Relaxed structures from a DFT study of La in place of Zr at the 180° domain wall on (100) in polar orthorhombic (Pca21) ZrO2

They can include metastable forms and reference structures, such as a clean host or a free molecule. Learned potentials proposed many of the starting structures, and made any amorphous part.

The defect with the wall at one place (LaO128Zr63, charge -1), relaxed in r2SCAN+rVV10:
192
Lattice="5.0826 5.0604 0 -5.0826 5.0604 0 0.0006 -0.3005 42.2086" pbc="T T T"
O -1.275 3.91 0.15
O 3.807 3.91 0.15
O -3.854 6.159 0.514
O 1.229 6.158 0.515
Zr -0.187 2.448 1.17
Zr -0.187 7.508 1.17
Zr -2.687 4.804 1.475
Zr 2.396 4.805 1.475
O -1.03 5.904 2.144
O 4.053 5.904 2.144
O 1.122 3.433 2.514
O 1.122 8.493 2.514
O -1.429 3.458 2.769
O -1.429 8.519 2.77
O -3.501 5.834 3.222
O 1.581 5.834 3.222
Zr -0.173 4.807 3.804
Zr -0.173 9.867 3.804
Zr 2.381 2.419 4.109
Zr 2.38 7.479 4.109
O -0.914 1.409 4.71
O -0.914 6.47 4.71
O 1.119 3.784 5.159
O 1.119 8.844 5.159
O -1.422 3.789 5.391
O 3.661 3.789 5.391
O -3.436 6.465 5.874
O 1.647 6.465 5.874
Zr -0.165 2.415 6.438
Zr -0.165 7.476 6.438
Zr -2.702 4.78 6.748
Zr 2.381 4.78 6.748
O -0.884 5.781 7.315
O 4.199 5.781 7.314
O 1.128 3.402 7.799
O 1.128 8.462 7.799
O -1.416 3.402 8.02
O -1.416 8.462 8.019
O -3.428 5.774 8.507
O 1.655 5.774 8.507
Zr -0.154 4.76 9.072
Zr -0.154 9.82 9.072
Zr 2.384 2.399 9.383
Zr 2.384 7.459 9.383
O -0.893 1.377 9.947
O -0.894 6.437 9.947
O 1.125 3.756 10.428
O 1.125 8.817 10.428
O -1.411 3.749 10.662
O 3.671 3.749 10.662
O -3.444 6.428 11.111
O 1.639 6.428 11.11
Zr -0.154 2.367 11.712
Zr -0.154 7.427 11.712
Zr -2.705 4.757 12.017
Zr 2.378 4.756 12.017
O -0.947 5.78 12.608
O 4.136 5.78 12.608
O 1.132 3.386 13.046
O 1.132 8.446 13.044
O -1.405 3.369 13.308
O -1.405 8.429 13.307
O -3.559 5.822 13.676
O 1.523 5.822 13.676
Zr -0.122 4.718 14.354
Zr -0.121 9.778 14.353
Zr 2.384 2.349 14.645
Zr 2.384 7.409 14.644
O -1.301 6.049 15.318
O 3.781 6.047 15.317
O -3.805 3.783 15.664
O 1.278 3.784 15.668
O -1.247 3.571 15.929
O -1.247 8.631 15.928
O 1.323 1.301 16.258
O 1.325 6.36 16.259
Zr -2.353 5.004 16.978
Zr 2.73 5.003 16.979
Zr 0.159 2.636 17.272
Zr 0.157 7.694 17.269
O -1.498 1.541 17.9
O -1.5 6.601 17.901
O -3.645 3.987 18.282
O 1.439 3.99 18.291
O -1.098 3.969 18.55
O 3.985 3.968 18.544
O 0.98 1.572 18.97
O 0.976 6.632 18.973
Zr -2.346 2.602 19.605
Zr 2.739 2.603 19.606
Zr -4.899 4.989 19.909
Zr 0.185 4.99 19.917
O -1.612 5.984 20.471
O 3.464 5.978 20.467
O -3.641 3.606 20.917
O 1.443 3.601 20.941
O -1.093 3.601 21.166
O -1.092 8.655 21.157
O 0.916 0.932 21.633
O 0.922 5.979 21.647
Zr -2.365 4.951 22.235
Zr 2.733 4.952 22.236
Zr 0.181 2.6 22.557
Zr 0.173 7.645 22.562
O -1.631 1.589 23.07
O -1.642 6.637 23.092
O -3.659 3.957 23.534
O 1.439 3.971 23.601
O -1.114 3.961 23.796
O 3.978 3.971 23.759
O 0.914 1.578 24.281
O 0.869 6.647 24.328
Zr -2.374 2.604 24.86
Zr 2.742 2.585 24.876
Zr 0.19 4.881 25.219
Zr -4.948 4.995 25.175
O 3.436 6.026 25.727
O -1.568 6.021 25.828
O -3.595 3.693 26.127
O 1.408 3.396 26.253
O 3.891 3.688 26.32
O -1.109 3.586 26.462
O 0.979 5.702 26.906
O 0.756 0.803 27.033
Zr -2.437 4.91 27.546
Zr 2.722 4.914 27.54
La 0.13 7.552 27.792
Zr 0.147 2.568 27.867
O -1.774 1.618 28.38
O -1.987 6.625 28.461
O 1.407 3.924 28.928
O -1.107 3.963 29.111
O -3.611 4.051 29.069
O 3.882 3.989 29.212
O 0.684 1.636 29.738
O 0.925 6.561 29.806
Zr -2.37 2.569 30.202
Zr 2.632 2.558 30.208
Zr -4.942 4.907 30.537
Zr 0.15 4.896 30.534
O -1.696 5.91 31.085
O 3.381 5.929 31.132
O -3.665 3.512 31.64
O 1.407 3.54 31.619
O -1.127 3.53 31.802
O -1.132 8.594 31.814
O 0.869 0.838 32.335
O 0.822 5.862 32.389
Zr -2.387 4.899 32.833
Zr 2.688 4.909 32.841
Zr 0.152 2.537 33.166
Zr 0.155 7.6 33.158
O -1.671 1.533 33.75
O -1.686 6.594 33.739
O 1.422 3.889 34.25
O -3.659 3.904 34.252
O -1.123 3.906 34.443
O 3.958 3.904 34.449
O 0.863 1.53 34.961
O 0.869 6.597 34.972
Zr -2.38 2.525 35.48
Zr 2.702 2.519 35.474
Zr -4.914 4.878 35.791
Zr 0.171 4.882 35.789
O -1.653 5.89 36.383
O 3.428 5.893 36.387
O -3.654 3.511 36.875
O 1.428 3.511 36.87
O -1.113 3.508 37.09
O -1.114 8.568 37.092
O 0.909 0.821 37.561
O 0.905 5.878 37.565
Zr -2.374 4.882 38.115
Zr 2.707 4.881 38.115
Zr 0.18 2.497 38.423
Zr 0.18 7.557 38.425
O -1.578 1.464 39.044
O -1.579 6.524 39.044
O -3.645 3.84 39.489
O 1.437 3.839 39.488
O -1.115 3.87 39.738
O 3.968 3.87 39.739
O 1.029 1.403 40.129
O 1.029 6.463 40.13
Zr -2.386 2.493 40.751
Zr 2.696 2.493 40.752
Zr -4.89 4.849 41.056
Zr 0.192 4.849 41.056
O -1.231 1.134 41.756
O -1.231 6.194 41.756
O 1.279 3.389 42.104
O 1.279 8.449 42.105

The defect with the wall at one place (LaO128Zr63, charge -1), relaxed in r2SCAN+rVV10:
192
Lattice="5.0826 5.0604 0 -5.0826 5.0604 0 0.0006 -0.3005 42.2086" pbc="T T T"
O -1.284 3.888 0.099
O 3.799 3.89 0.098
O -3.847 6.166 0.42
O 1.237 6.167 0.419
Zr -0.172 2.461 1.153
Zr -0.172 7.522 1.151
Zr -2.683 4.832 1.443
Zr 2.399 4.832 1.442
O -1.019 5.918 2.063
O 4.06 5.921 2.068
O 1.122 3.475 2.458
O 1.123 8.533 2.456
O -1.424 3.496 2.716
O -1.424 8.556 2.711
O -3.496 5.892 3.137
O 1.586 5.889 3.141
Zr -0.177 4.861 3.78
Zr -0.174 9.917 3.777
Zr 2.379 2.48 4.082
Zr 2.38 7.533 4.088
O -0.893 1.482 4.635
O -0.901 6.55 4.624
O 1.121 3.865 5.109
O 1.123 8.924 5.101
O -1.425 3.852 5.328
O 3.656 3.867 5.326
O -3.435 6.546 5.802
O 1.663 6.546 5.814
Zr -0.157 2.506 6.406
Zr -0.16 7.569 6.413
Zr -2.689 4.878 6.725
Zr 2.386 4.867 6.733
O -0.835 5.835 7.19
O 4.199 5.873 7.244
O 1.131 8.566 7.748
O 1.127 3.502 7.761
O -1.419 8.542 7.935
O -1.408 3.51 7.954
O -3.39 5.904 8.432
O 1.686 5.884 8.48
Zr -0.154 4.867 9.036
Zr 4.939 4.877 9.034
Zr 2.368 2.537 9.368
Zr 2.449 7.586 9.361
O -0.689 1.605 9.835
O -0.933 6.528 9.769
O -3.884 3.957 10.355
O 1.104 3.931 10.458
O 3.608 4.02 10.502
O -1.411 3.893 10.642
O 1.983 6.592 11.109
O -3.313 6.646 11.191
Zr -0.152 2.537 11.703
La -0.132 7.522 11.778
Zr -2.724 4.882 12.032
Zr 2.433 4.877 12.024
O -0.757 0.771 12.537
O -0.978 5.668 12.66
O 1.104 3.554 13.111
O -1.415 3.365 13.313
O 1.187 8.717 13.252
O 3.591 3.66 13.438
O 1.571 5.987 13.747
O -3.433 5.991 13.849
Zr -0.194 4.851 14.35
Zr 4.943 4.962 14.394
Zr 2.37 2.576 14.711
Zr 2.338 7.617 14.696
O -0.862 6.625 15.233
O -0.905 1.556 15.281
O -3.983 3.943 15.817
O 1.109 3.933 15.78
O -1.446 3.944 15.959
O 3.652 3.932 16.024
O 1.645 1.567 16.513
O 1.654 6.614 16.491
Zr -0.185 2.569 17.009
Zr -0.178 7.616 17.002
Zr -2.732 4.919 17.336
Zr 2.365 4.918 17.337
O -0.891 0.88 17.914
O -0.895 5.926 17.899
O 1.09 3.563 18.415
O 1.09 8.616 18.424
O -1.448 3.558 18.604
O 3.636 3.562 18.627
O -3.427 5.927 19.137
O 1.65 5.933 19.134
Zr -0.188 4.945 19.641
Zr 4.895 4.943 19.648
Zr -2.733 2.581 19.966
Zr 2.351 2.581 19.967
O -0.897 1.583 20.542
O -0.895 6.643 20.54
O -3.99 3.959 21.046
O 1.092 3.96 21.041
O -1.449 3.963 21.242
O 3.634 3.961 21.251
O 1.637 1.595 21.756
O 1.637 6.655 21.754
Zr -0.187 2.599 22.281
Zr -0.186 7.658 22.283
Zr -2.734 4.955 22.597
Zr 2.349 4.955 22.597
O -0.922 0.92 23.182
O -0.922 5.979 23.181
O 1.088 3.602 23.665
O 1.087 8.662 23.666
O -1.449 3.604 23.89
O 3.635 3.604 23.893
O -3.473 5.983 24.355
O 1.609 5.984 24.354
Zr -0.191 4.99 24.922
Zr 4.892 4.991 24.923
Zr -2.743 2.603 25.23
Zr 2.34 2.603 25.23
O -0.983 1.576 25.848
O -0.982 6.636 25.848
O -3.99 3.97 26.279
O 1.093 3.97 26.278
O -1.443 3.99 26.538
O 3.64 3.99 26.539
O 1.491 1.54 26.92
O 1.492 6.601 26.92
Zr -0.163 2.637 27.565
Zr -0.163 7.697 27.565
Zr -2.736 5.005 27.856
Zr 2.346 5.005 27.856
O -1.331 1.302 28.562
O -1.331 6.362 28.562
O 1.239 3.572 28.896
O 1.239 8.632 28.896
O -1.285 3.783 29.161
O 3.797 3.783 29.162
O -3.788 6.05 29.502
O 1.295 6.05 29.502
Zr -2.391 2.349 30.192
Zr -2.391 7.41 30.192
Zr 0.117 4.719 30.481
Zr 0.117 9.779 30.481
O -1.526 5.825 31.148
O 3.556 5.825 31.148
O 1.398 3.369 31.515
O 1.398 8.429 31.515
O -1.139 3.39 31.785
O -1.139 8.45 31.785
O 0.948 0.723 32.207
O 0.948 5.784 32.207
Zr -2.385 4.757 32.821
Zr 2.698 4.757 32.821
Zr 0.148 2.363 33.122
Zr 0.148 7.424 33.122
O -1.636 6.42 33.719
O 3.447 6.42 33.719
O -3.68 3.747 34.158
O 1.402 3.747 34.158
O -1.135 3.749 34.407
O 3.947 3.749 34.407
O 0.902 1.367 34.863
O 0.902 6.427 34.863
Zr -2.393 2.399 35.458
Zr -2.393 7.459 35.458
Zr -4.934 4.76 35.76
Zr 0.149 4.76 35.76
O -1.639 5.791 36.334
O 3.444 5.791 36.334
O -3.675 3.407 36.797
O 1.407 3.407 36.797
O -1.137 3.414 37.047
O -1.137 8.474 37.047
O 0.91 0.74 37.477
O 0.91 5.8 37.477
Zr -2.39 4.796 38.097
Zr 2.693 4.796 38.097
Zr 0.162 2.402 38.398
Zr 0.162 7.462 38.397
O -1.586 1.375 38.99
O -1.586 6.436 38.99
O -3.672 3.769 39.42
O 1.41 3.77 39.42
O -1.135 3.788 39.69
O 3.948 3.789 39.689
O 1.028 1.332 40.045
O 1.028 6.392 40.045
Zr -2.416 2.438 40.739
Zr 2.667 2.439 40.738
Zr -4.919 4.811 41.025
Zr 0.164 4.81 41.025
O -1.226 1.115 41.696
O -1.227 6.175 41.695
O 1.273 3.38 42.044
O 1.273 8.441 42.043

The defect with the wall at one place (LaO128Zr63, charge -1), relaxed in r2SCAN+rVV10:
192
Lattice="5.0826 5.0604 0 -5.0826 5.0604 0 0.0006 -0.3005 42.2086" pbc="T T T"
O -1.273 3.908 0.132
O 3.81 3.908 0.132
O -3.85 6.159 0.492
O 1.232 6.159 0.492
Zr -0.187 2.445 1.161
Zr -0.187 7.506 1.161
Zr -2.688 4.802 1.466
Zr 2.395 4.802 1.466
O -1.029 5.899 2.119
O 4.053 5.899 2.119
O 1.121 3.428 2.496
O 1.121 8.489 2.496
O -1.431 3.456 2.752
O -1.43 8.516 2.751
O -3.503 5.831 3.199
O 1.58 5.831 3.199
Zr -0.174 4.802 3.795
Zr -0.174 9.862 3.795
Zr 2.379 2.415 4.1
Zr 2.379 7.475 4.1
O -0.914 1.407 4.687
O -0.914 6.467 4.687
O 1.117 3.781 5.141
O 1.117 8.841 5.141
O -1.423 3.783 5.372
O 3.659 3.783 5.372
O -3.437 6.46 5.851
O 1.645 6.459 5.851
Zr -0.167 2.41 6.429
Zr -0.166 7.471 6.428
Zr -2.703 4.776 6.739
Zr 2.379 4.776 6.739
O -0.884 5.774 7.291
O 4.198 5.775 7.291
O 1.127 3.394 7.781
O 1.127 8.455 7.78
O -1.417 3.398 8.001
O -1.417 8.458 8
O -3.429 5.77 8.483
O 1.653 5.769 8.484
Zr -0.155 4.752 9.063
Zr -0.155 9.813 9.062
Zr 2.383 2.393 9.374
Zr 2.384 7.452 9.374
O -0.891 1.372 9.923
O -0.894 6.431 9.924
O 1.125 3.752 10.411
O 1.126 8.812 10.407
O -1.411 3.74 10.644
O 3.671 3.742 10.642
O -3.444 6.421 11.088
O 1.639 6.419 11.087
Zr -0.153 2.36 11.704
Zr -0.154 7.42 11.701
Zr 2.377 4.75 12.009
Zr -2.703 4.752 12.008
O -0.944 5.77 12.585
O 4.135 5.773 12.583
O 1.132 3.377 13.031
O 1.134 8.437 13.019
O -1.404 3.363 13.292
O -1.405 8.421 13.285
O -3.558 5.817 13.652
O 1.52 5.815 13.656
Zr -0.121 4.707 14.347
Zr -0.117 9.763 14.34
Zr 2.384 2.343 14.638
Zr 2.388 7.398 14.635
O -1.297 6.04 15.3
O 3.784 6.031 15.295
O -3.804 3.774 15.628
O 1.28 3.782 15.657
O -1.244 3.56 15.919
O -1.248 8.613 15.905
O 1.325 1.3 16.236
O 1.341 6.356 16.247
Zr -2.361 4.994 16.971
Zr 2.744 4.992 16.968
Zr 0.167 2.633 17.271
Zr 0.157 7.672 17.264
O -1.467 1.516 17.893
O -1.496 6.574 17.908
O -3.66 3.978 18.221
O 1.437 3.996 18.291
O -1.112 3.957 18.545
O 3.986 3.969 18.505
O 1.019 1.561 18.949
O 0.967 6.629 18.982
Zr -2.369 2.619 19.59
Zr 2.759 2.607 19.605
Zr 0.193 4.924 19.933
Zr -4.946 5.046 19.884
O 3.511 6.1 20.501
O -1.509 6.085 20.594
O -3.599 3.73 20.829
O 1.395 3.436 20.95
O 3.889 3.74 21.057
O -1.109 3.645 21.209
O 1.046 5.785 21.569
O 0.8 0.854 21.742
Zr -2.438 4.944 22.277
Zr 2.735 4.955 22.272
La 0.124 7.577 22.511
Zr 0.145 2.601 22.584
O -1.751 1.645 23.124
O -1.966 6.646 23.207
O 1.405 3.96 23.635
O -1.106 3.993 23.85
O -3.614 4.078 23.789
O 3.883 4.02 23.944
O 0.697 1.667 24.459
O 0.934 6.586 24.523
Zr -2.369 2.604 24.932
Zr 2.632 2.592 24.936
Zr -4.942 4.943 25.262
Zr 0.146 4.932 25.262
O -1.694 5.948 25.82
O 3.386 5.965 25.861
O 1.404 3.578 26.344
O -3.668 3.55 26.366
O -1.13 3.565 26.531
O -1.134 8.628 26.54
O 0.865 0.874 27.066
O 0.821 5.9 27.118
Zr -2.39 4.934 27.562
Zr 2.687 4.944 27.567
Zr 0.148 2.574 27.894
Zr 0.151 7.638 27.886
O -1.682 1.574 28.473
O -1.696 6.635 28.462
O -3.662 3.939 28.985
O 1.419 3.925 28.981
O -1.124 3.945 29.163
O 3.957 3.944 29.168
O 0.845 1.57 29.7
O 0.851 6.637 29.711
Zr -2.385 2.559 30.203
Zr 2.698 2.554 30.197
Zr -4.923 4.912 30.522
Zr 0.162 4.916 30.52
O -1.686 5.905 31.091
O 3.396 5.908 31.095
O -3.661 3.538 31.612
O 1.421 3.538 31.607
O -1.118 3.531 31.794
O -1.119 8.59 31.796
O 0.863 0.836 32.325
O 0.86 5.894 32.328
Zr -2.381 4.901 32.832
Zr 2.701 4.9 32.831
Zr 0.164 2.544 33.153
Zr 0.164 7.604 33.154
O -1.668 1.534 33.723
O -1.668 6.595 33.723
O -3.653 3.902 34.234
O 1.429 3.901 34.233
O -1.116 3.905 34.43
O 3.966 3.905 34.431
O 0.876 1.531 34.942
O 0.877 6.592 34.943
Zr -2.372 2.521 35.468
Zr 2.71 2.521 35.469
Zr -4.906 4.882 35.783
Zr 0.176 4.882 35.783
O -1.646 5.892 36.364
O 3.436 5.892 36.365
O -3.649 3.509 36.853
O 1.434 3.509 36.853
O -1.107 3.511 37.074
O -1.107 8.571 37.074
O 0.915 0.822 37.54
O 0.915 5.882 37.541
Zr -2.37 4.88 38.107
Zr 2.713 4.88 38.107
Zr 0.184 2.495 38.415
Zr 0.184 7.556 38.415
O -1.574 1.465 39.021
O -1.574 6.525 39.021
O -3.642 3.84 39.47
O 1.441 3.84 39.47
O -1.111 3.868 39.72
O 3.971 3.868 39.72
O 1.034 1.4 40.106
O 1.034 6.461 40.106
Zr -2.385 2.493 40.742
Zr 2.698 2.493 40.742
Zr -4.887 4.849 41.048
Zr 0.196 4.849 41.048
O -1.227 1.134 41.732
O -1.227 6.194 41.732
O 1.282 3.387 42.086
O 1.282 8.447 42.086

The defect with the wall at one place (LaO128Zr63, charge -1), relaxed in r2SCAN+rVV10:
192
Lattice="5.0826 5.0604 0 -5.0826 5.0604 0 0.0006 -0.3005 42.2086" pbc="T T T"
O -1.278 3.901 0.134
O 3.805 3.901 0.134
O -3.853 6.167 0.478
O 1.229 6.167 0.478
Zr -0.172 2.466 1.166
Zr -0.172 7.527 1.166
Zr -2.678 4.834 1.458
Zr 2.405 4.834 1.458
O -1.027 5.933 2.118
O 4.056 5.933 2.118
O 1.123 3.481 2.494
O 1.124 8.542 2.494
O -1.423 3.5 2.752
O -1.423 8.56 2.752
O -3.497 5.893 3.189
O 1.585 5.893 3.189
Zr -0.175 4.868 3.792
Zr 4.908 4.868 3.792
Zr 2.378 2.479 4.099
Zr 2.378 7.54 4.098
O -0.906 1.485 4.682
O -0.906 6.545 4.682
O 1.121 3.864 5.139
O 1.121 8.925 5.139
O -1.425 3.868 5.367
O 3.658 3.869 5.367
O -3.436 6.55 5.852
O 1.646 6.55 5.852
Zr -0.164 2.513 6.425
Zr -0.164 7.574 6.425
Zr -2.699 4.87 6.737
Zr 2.383 4.87 6.738
O -0.88 5.878 7.281
O 4.202 5.878 7.281
O 1.122 3.509 7.783
O 1.122 8.569 7.782
O -1.418 3.511 7.991
O -1.419 8.571 7.99
O -3.414 5.887 8.488
O 1.668 5.887 8.488
Zr -0.161 4.89 9.056
Zr 4.922 4.89 9.055
Zr 2.381 2.523 9.373
Zr 2.382 7.583 9.374
O -0.87 1.531 9.905
O -0.872 6.59 9.904
O -3.957 3.908 10.41
O 1.125 3.908 10.413
O -1.418 3.901 10.621
O 3.665 3.902 10.618
O -3.421 6.595 11.113
O 1.662 6.593 11.111
Zr -0.155 2.547 11.692
Zr -0.155 7.608 11.69
Zr -2.699 4.906 12.005
Zr 2.382 4.902 12.004
O -0.889 0.861 12.54
O -0.884 5.921 12.54
O 1.123 3.541 13.04
O 1.124 8.604 13.032
O -1.413 3.556 13.265
O -1.416 8.611 13.261
O -3.439 5.936 13.716
O 1.641 5.933 13.711
Zr -0.154 4.934 14.33
Zr 4.926 4.933 14.329
Zr 2.376 2.547 14.642
Zr 2.378 7.605 14.635
O -0.935 1.532 15.201
O -0.947 6.581 15.203
O -3.949 3.921 15.636
O 1.13 3.922 15.659
O -1.406 3.934 15.916
O 3.674 3.935 15.899
O 1.522 1.483 16.298
O 1.538 6.544 16.277
Zr -0.13 2.593 16.97
Zr -0.122 7.651 16.962
Zr -2.696 4.955 17.27
Zr 2.38 4.952 17.274
O -1.257 1.227 17.93
O -1.278 6.308 17.933
O 1.259 8.579 18.232
O 1.274 3.497 18.285
O 3.832 3.742 18.512
O -1.264 3.723 18.552
O -3.68 5.968 18.921
O 1.344 5.972 18.861
Zr -2.377 2.301 19.598
Zr -2.31 7.36 19.608
Zr 0.18 4.583 19.921
Zr 0.12 9.787 19.871
O -1.379 5.859 20.64
O 3.674 5.91 20.565
O 1.472 8.465 20.817
O 1.355 3.102 20.905
O -1.211 8.538 21.077
O -1.115 3.397 21.238
O 1.152 5.551 21.461
O -4.224 5.622 21.737
Zr -2.437 4.675 22.285
Zr 2.757 4.705 22.288
La 0.121 7.267 22.499
Zr 0.142 2.3 22.564
O -1.941 6.36 23.234
O 3.358 6.432 23.153
O 1.405 3.695 23.591
O -3.613 3.803 23.782
O -1.097 3.724 23.868
O 3.895 3.751 23.95
O 0.719 1.408 24.449
O 0.963 6.316 24.506
Zr -2.368 2.371 24.942
Zr -2.452 7.411 24.933
Zr 0.14 4.689 25.262
Zr 0.143 9.757 25.261
O -1.678 5.725 25.829
O 3.407 5.739 25.866
O 1.405 3.361 26.334
O 1.416 8.39 26.367
O -1.133 3.345 26.544
O -1.136 8.408 26.549
O -4.21 5.725 27.063
O 0.826 5.693 27.114
Zr -2.386 4.734 27.569
Zr 2.691 4.742 27.567
Zr 0.15 2.363 27.896
Zr 0.152 7.428 27.89
O -1.696 6.438 28.471
O 3.401 6.437 28.478
O 1.415 3.735 28.977
O -3.666 3.751 28.984
O -1.124 3.756 29.168
O 3.956 3.756 29.172
O 0.85 1.387 29.701
O 0.856 6.454 29.713
Zr -2.388 2.389 30.206
Zr -2.389 7.447 30.201
Zr -4.928 4.737 30.524
Zr 0.156 4.742 30.521
O -1.681 5.746 31.094
O 3.401 5.748 31.098
O 1.421 3.385 31.608
O 1.421 8.444 31.614
O -1.123 3.377 31.799
O -1.124 8.437 31.8
O 0.86 0.691 32.325
O 0.856 5.748 32.328
Zr -2.381 4.765 32.835
Zr 2.7 4.765 32.834
Zr 0.163 2.402 33.155
Zr 0.163 7.462 33.157
O -1.675 6.466 33.727
O 3.408 6.466 33.727
O -3.661 3.78 34.234
O 1.421 3.779 34.233
O -1.12 3.784 34.432
O 3.963 3.784 34.432
O 0.875 1.416 34.944
O 0.876 6.477 34.944
Zr -2.381 2.419 35.47
Zr -2.382 7.479 35.47
Zr -4.916 4.775 35.785
Zr 0.167 4.775 35.785
O -1.647 5.799 36.367
O 3.436 5.799 36.367
O -3.654 3.421 36.854
O 1.429 3.421 36.854
O -1.118 3.423 37.077
O -1.118 8.483 37.077
O 0.906 0.742 37.541
O 0.905 5.802 37.542
Zr -2.375 4.81 38.11
Zr 2.708 4.81 38.109
Zr 0.178 2.422 38.417
Zr 0.178 7.483 38.417
O -1.583 1.396 39.033
O -1.584 6.456 39.033
O -3.656 3.79 39.467
O 1.426 3.79 39.467
O -1.12 3.809 39.723
O 3.962 3.809 39.723
O 1.026 1.359 40.105
O 1.027 6.42 40.106
Zr -2.4 2.455 40.75
Zr 2.682 2.455 40.75
Zr -4.908 4.822 41.043
Zr 0.175 4.822 41.043
O -1.23 1.12 41.745
O -1.23 6.18 41.745
O 1.28 3.388 42.084
O 1.28 8.448 42.084

The defect with the wall at one place (LaO128Zr63, charge -1), relaxed in r2SCAN+rVV10:
192
Lattice="5.0826 5.0604 0 -5.0826 5.0604 0 0.0006 -0.3005 42.2086" pbc="T T T"
O -1.284 3.897 0.134
O 3.798 3.897 0.134
O -3.857 6.158 0.481
O 1.226 6.158 0.481
Zr -0.182 2.452 1.166
Zr -0.182 7.513 1.166
Zr -2.684 4.816 1.463
Zr 2.399 4.816 1.463
O -1.025 5.909 2.121
O 4.058 5.909 2.121
O 1.128 3.447 2.494
O 1.128 8.508 2.494
O -1.421 3.472 2.751
O -1.421 8.532 2.751
O -3.493 5.856 3.194
O 1.59 5.856 3.194
Zr -0.164 4.823 3.795
Zr -0.164 9.884 3.795
Zr 2.393 2.436 4.101
Zr 2.393 7.497 4.101
O -0.892 1.438 4.684
O -0.892 6.498 4.685
O 1.137 3.813 5.14
O 1.137 8.873 5.14
O -1.405 3.815 5.367
O 3.678 3.815 5.367
O -3.412 6.494 5.855
O 1.671 6.494 5.855
Zr -0.142 2.451 6.428
Zr -0.142 7.512 6.428
Zr -2.674 4.812 6.741
Zr 2.408 4.811 6.741
O -0.846 5.808 7.283
O 4.236 5.808 7.283
O 1.155 3.436 7.784
O 1.154 8.496 7.784
O -1.388 3.439 7.99
O -1.388 8.498 7.989
O -3.378 5.81 8.495
O 1.704 5.81 8.495
Zr -0.122 4.803 9.059
Zr -0.122 9.864 9.058
Zr 2.424 2.443 9.378
Zr 2.424 7.503 9.378
O -0.823 1.448 9.902
O -0.824 6.507 9.903
O 1.168 3.818 10.417
O 1.169 8.879 10.416
O -1.372 3.81 10.618
O 3.711 3.811 10.616
O -3.36 6.502 11.124
O 1.723 6.501 11.121
Zr -0.106 2.444 11.693
Zr -0.106 7.505 11.692
Zr -2.644 4.805 12.011
Zr 2.437 4.804 12.011
O -0.813 0.742 12.533
O -0.812 5.802 12.533
O 1.185 3.423 13.043
O 1.185 8.484 13.042
O -1.357 8.493 13.25
O -1.354 3.439 13.255
O -3.356 5.804 13.743
O 1.724 5.804 13.738
Zr -0.088 4.796 14.33
Zr -0.089 9.854 14.33
Zr 2.45 2.428 14.642
Zr 2.453 7.493 14.645
O -0.813 1.422 15.178
O -0.83 6.471 15.181
O -3.877 3.811 15.66
O 1.197 3.801 15.664
O -1.337 3.787 15.912
O 3.749 3.79 15.887
O 1.7 6.465 16.323
O -3.369 6.481 16.359
Zr -0.074 2.433 16.986
Zr -0.073 7.49 16.971
Zr -2.615 4.814 17.288
Zr 2.45 4.794 17.254
O -0.884 0.784 17.845
O -0.863 5.857 17.873
O 1.207 3.454 18.285
O 1.216 8.504 18.262
O -1.335 8.475 18.541
O -1.309 3.478 18.579
O -3.484 5.873 18.925
O 1.645 5.873 18.863
Zr -0.088 9.86 19.61
Zr -0.013 4.857 19.67
Zr 2.41 2.399 19.898
Zr 2.512 7.46 19.88
O -0.957 1.301 20.566
O -1.202 6.191 20.637
O -3.782 3.793 20.843
O 1.161 3.664 20.915
O 3.683 3.826 21.096
O -1.288 3.689 21.262
O 1.465 6.187 21.282
O 1.436 1.299 21.59
Zr -0.003 2.459 22.442
Zr -2.489 4.899 22.356
Zr 2.533 4.895 22.381
La 0.015 7.52 22.447
O 3.453 6.499 23.191
O 1.307 3.777 23.549
O -1.669 6.347 23.454
O -3.68 3.944 23.736
O -1.154 3.777 23.915
O 3.794 3.884 23.98
O 0.789 1.458 24.333
O 1.065 6.336 24.319
Zr -2.42 2.482 24.939
Zr 2.56 2.465 24.936
Zr -5.002 4.852 25.244
Zr 0.037 4.873 25.223
O -1.688 5.896 25.922
O 3.422 5.91 25.892
O 1.311 3.521 26.284
O 1.333 8.524 26.318
O -1.21 3.491 26.561
O -1.218 8.546 26.565
O 0.852 0.819 27.022
O 0.82 5.873 27.036
Zr -2.454 4.848 27.582
Zr 2.617 4.862 27.558
Zr 0.076 2.483 27.875
Zr 0.074 7.548 27.88
O -1.722 6.526 28.5
O 3.36 6.533 28.483
O 1.344 3.837 28.947
O -3.741 3.844 28.966
O -1.194 3.853 29.179
O 3.883 3.86 29.181
O 0.804 1.475 29.679
O 0.814 6.534 29.684
Zr -2.449 2.475 30.205
Zr 2.632 2.477 30.2
Zr -4.989 4.837 30.52
Zr 0.094 4.84 30.518
O -1.729 5.844 31.103
O 3.352 5.844 31.102
O 1.358 3.476 31.595
O 1.36 8.533 31.601
O -1.181 3.463 31.804
O -1.182 8.524 31.805
O 0.815 0.778 32.315
O 0.813 5.837 32.317
Zr -2.436 4.84 32.835
Zr 2.645 4.84 32.836
Zr 0.109 2.479 33.154
Zr 0.109 7.54 33.155
O -1.715 1.47 33.727
O -1.715 6.531 33.729
O -3.708 3.842 34.229
O 1.375 3.841 34.228
O -1.168 3.847 34.436
O 3.915 3.847 34.437
O 0.834 1.474 34.938
O 0.835 6.534 34.938
Zr -2.421 2.47 35.473
Zr 2.661 2.47 35.473
Zr -4.954 4.831 35.786
Zr 0.129 4.831 35.786
O -1.683 5.849 36.368
O 3.399 5.849 36.368
O -3.69 3.468 36.852
O 1.392 3.468 36.852
O -1.15 3.468 37.08
O -1.151 8.529 37.081
O 0.879 0.784 37.538
O 0.878 5.844 37.538
Zr -2.406 4.846 38.113
Zr 2.676 4.846 38.113
Zr 0.151 2.459 38.419
Zr 0.151 7.52 38.419
O -1.603 1.426 39.029
O -1.603 6.486 39.029
O -3.674 3.809 39.469
O 1.408 3.809 39.469
O -1.141 3.835 39.726
O 3.942 3.835 39.726
O 1.01 1.374 40.103
O 1.01 6.435 40.103
Zr -2.412 2.465 40.751
Zr 2.671 2.465 40.751
Zr -4.915 4.829 41.049
Zr 0.168 4.829 41.048
O -1.242 1.122 41.743
O -1.242 6.182 41.743
O 1.27 3.385 42.086
O 1.27 8.445 42.086
